Relaxed structures from a DFT study of the gas-phase protolysis RhCp(CO)2 + N2H4 → Rh(NH2NH)(CO)2 + CpH

They can include metastable forms and fragments. Learned potentials proposed many of the starting structures.

The products' complex (7 C, 9 H, 2 N, 2 O and 1 Rh atoms, singlet), relaxed in ωB97X-D3(BJ):
21
pbc="F F F"
Rh 0.356 2.068 -0.7
C -0.481 -1.758 1.662
H -0.536 -1.86 2.749
C -1.433 -1.235 0.859
H -2.398 -0.829 1.171
C -0.97 -1.3 -0.569
H -1.661 -1.885 -1.203
C 0.384 -1.94 -0.463
H 1.027 -2.154 -1.32
C 0.66 -2.197 0.834
H 1.57 -2.66 1.223
C -1.358 2.858 -0.82
O -2.409 3.306 -0.875
C 0.745 2.302 -2.518
O 0.988 2.437 -3.626
N 1.936 1.19 0.185
H 1.973 0.201 -0.061
H -0.906 -0.291 -1.026
N 0.902 1.327 1.138
H 0.454 0.475 1.463
H 1.158 1.945 1.897
